Relaxed structures: Ir(111) on LaAlO3(10−14) (rhombohedral perovskite structure)

The metal film is strained to fit the substrate, and the learned potential PET-MAD placed it. DFT then relaxed the substrate's upper half and the film's two nearest planes, with the rest of the film rigid.

The substrate's slab alone (24 Al, 24 La and 72 O atoms), relaxed in r2SCAN+rVV10:
120
Lattice="-9.2664 0 0 0.0111 -13.1086 0 0 0 29.9188" pbc="T T F"
O -5.181 -12.281 5.5
O -0.94 -11.727 5.5
O -8.274 -7.912 5.5
O -4.033 -7.357 5.5
O -2.1 -3.542 5.5
O -7.125 -2.988 5.5
La -3.074 -12.022 6.442
La 0.005 -9.826 6.442
La -6.166 -7.653 6.442
La -3.088 -5.456 6.442
La -9.259 -3.283 6.442
La -6.18 -1.087 6.442
O -7.683 -12.048 6.476
O -4.646 -9.794 6.476
O -1.509 -7.679 6.476
O -7.738 -5.425 6.476
O -4.602 -3.309 6.476
O -1.564 -1.055 6.476
Al -0.106 -12.923 6.59
Al -6.032 -11.097 6.59
Al -3.198 -8.553 6.59
Al -9.124 -6.727 6.59
Al -6.291 -4.184 6.59
Al -2.95 -2.357 6.59
O -2.282 -9.931 7.612
O -7.026 -9.774 7.612
O -5.375 -5.561 7.612
O -0.852 -5.405 7.612
O -8.467 -1.192 7.612
O -3.945 -1.035 7.612
O -0.627 -12.089 8.087
O -5.419 -11.865 8.087
O -3.719 -7.72 8.087
O -8.512 -7.495 8.087
O -6.812 -3.35 8.087
O -2.338 -3.126 8.087
Al -4.604 -13.104 9.183
O -3.004 -12.094 9.175
La -7.697 -12.007 9.212
Al -1.524 -10.909 9.183
La -4.611 -9.821 9.212
O -0.041 -9.735 9.175
Al -7.697 -8.734 9.183
O -6.096 -7.725 9.175
La -1.523 -7.638 9.212
Al -4.617 -6.54 9.183
La -7.704 -5.452 9.212
O -3.133 -5.365 9.175
Al -1.523 -4.365 9.183
O -9.189 -3.355 9.175
La -4.616 -3.268 9.212
Al -7.709 -2.17 9.183
La -1.53 -1.082 9.212
O -6.226 -0.996 9.175
O -6.965 -9.94 10.459
O -2.418 -9.818 10.459
O -0.791 -5.57 10.459
O -5.511 -5.448 10.459
O -3.884 -1.201 10.459
O -8.604 -1.079 10.459
O -5.246 -12.002 10.608
O -0.699 -11.88 10.608
O -8.339 -7.633 10.608
O -3.792 -7.511 10.608
O -2.165 -3.263 10.608
O -6.884 -3.141 10.608
Al -9.235 -13.087 11.883
O -7.625 -12.086 11.891
La -3.054 -12.001 11.854
Al -6.141 -10.912 11.883
La -9.235 -9.814 11.854
O -4.662 -9.727 11.891
Al -3.061 -8.717 11.883
O -1.451 -7.716 11.891
La -6.147 -7.631 11.854
Al -9.233 -6.542 11.883
O -7.754 -5.357 11.891
La -3.061 -5.445 11.854
Al -6.153 -4.348 11.883
La -9.239 -3.262 11.854
O -4.544 -3.347 11.891
Al -3.059 -2.173 11.883
La -6.154 -1.075 11.854
O -1.58 -0.988 11.891
O -2.246 -9.957 12.978
O -7.038 -9.731 12.978
O -5.339 -5.587 12.978
O -0.865 -5.362 12.978
O -8.431 -1.217 12.978
O -3.957 -0.992 12.978
O -0.639 -12.048 13.454
O -5.384 -11.89 13.454
O -3.732 -7.678 13.454
O -8.476 -7.521 13.454
O -6.824 -3.308 13.454
O -2.303 -3.151 13.454
Al -1.635 -10.726 14.474
Al -7.56 -8.899 14.474
Al -4.727 -6.356 14.474
Al -1.387 -4.53 14.474
Al -7.82 -1.987 14.474
Al -4.479 -0.16 14.474
La -7.671 -11.997 14.623
O -3.021 -12.027 14.588
O -9.249 -9.774 14.587
La -4.593 -9.8 14.624
O -6.113 -7.658 14.588
La -1.497 -7.628 14.623
La -7.685 -5.431 14.624
O -3.075 -5.404 14.587
O -9.206 -3.288 14.588
La -4.59 -3.258 14.623
La -1.511 -1.061 14.624
O -6.168 -1.034 14.587
O -6.726 -10.095 15.565
O -2.485 -9.542 15.565
O -0.552 -5.725 15.565
O -5.577 -5.172 15.565
O -3.645 -1.356 15.565
O -8.67 -0.802 15.565

The strained film alone (80 Ir atoms), relaxed in r2SCAN+rVV10:
80
Lattice="-9.2664 0 0 0.0111 -13.1086 0 0 0 29.9188" pbc="T T F"
Ir -8.299 -11.832 17.871
Ir -3.666 -11.832 17.871
Ir -5.984 -10.521 17.871
Ir -1.35 -10.521 17.871
Ir -8.301 -9.21 17.871
Ir -3.668 -9.21 17.871
Ir -5.986 -7.9 17.871
Ir -1.353 -7.9 17.871
Ir -8.304 -6.589 17.871
Ir -3.67 -6.589 17.871
Ir -5.988 -5.278 17.871
Ir -1.355 -5.278 17.871
Ir -8.306 -3.967 17.871
Ir -3.673 -3.967 17.871
Ir -5.99 -2.656 17.871
Ir -1.357 -2.656 17.871
Ir -8.308 -1.345 17.871
Ir -3.675 -1.345 17.871
Ir -5.992 -0.035 17.871
Ir -1.359 -0.035 17.871
Ir -6.774 -11.833 20.077
Ir -2.141 -11.833 20.077
Ir -9.092 -10.522 20.077
Ir -4.459 -10.522 20.077
Ir -6.777 -9.212 20.077
Ir -2.143 -9.212 20.077
Ir -9.094 -7.901 20.077
Ir -4.461 -7.901 20.077
Ir -6.779 -6.59 20.077
Ir -2.146 -6.59 20.077
Ir -9.097 -5.279 20.077
Ir -4.463 -5.279 20.077
Ir -6.781 -3.968 20.077
Ir -2.148 -3.968 20.077
Ir -9.099 -2.657 20.077
Ir -4.465 -2.657 20.077
Ir -6.783 -1.346 20.077
Ir -2.15 -1.346 20.077
Ir -9.101 -0.035 20.077
Ir -4.468 -0.035 20.077
Ir -5.233 -11.834 22.292
Ir -0.6 -11.834 22.292
Ir -7.551 -10.523 22.292
Ir -2.918 -10.523 22.292
Ir -5.236 -9.212 22.292
Ir -0.602 -9.212 22.292
Ir -7.553 -7.901 22.292
Ir -2.92 -7.901 22.292
Ir -5.238 -6.59 22.292
Ir -0.605 -6.59 22.292
Ir -7.556 -5.279 22.292
Ir -2.922 -5.279 22.292
Ir -5.24 -3.968 22.292
Ir -0.607 -3.968 22.292
Ir -7.558 -2.658 22.292
Ir -2.925 -2.658 22.292
Ir -5.242 -1.347 22.292
Ir -0.609 -1.347 22.292
Ir -7.56 -0.036 22.292
Ir -2.927 -0.036 22.292
Ir -8.322 -11.834 24.506
Ir -3.689 -11.834 24.506
Ir -6.007 -10.523 24.506
Ir -1.373 -10.523 24.506
Ir -8.324 -9.212 24.506
Ir -3.691 -9.212 24.506
Ir -6.009 -7.901 24.506
Ir -1.376 -7.901 24.506
Ir -8.327 -6.59 24.506
Ir -3.693 -6.59 24.506
Ir -6.011 -5.279 24.506
Ir -1.378 -5.279 24.506
Ir -8.329 -3.968 24.506
Ir -3.696 -3.968 24.506
Ir -6.013 -2.658 24.506
Ir -1.38 -2.658 24.506
Ir -8.331 -1.347 24.506
Ir -3.698 -1.347 24.506
Ir -6.016 -0.036 24.506
Ir -1.382 -0.036 24.506
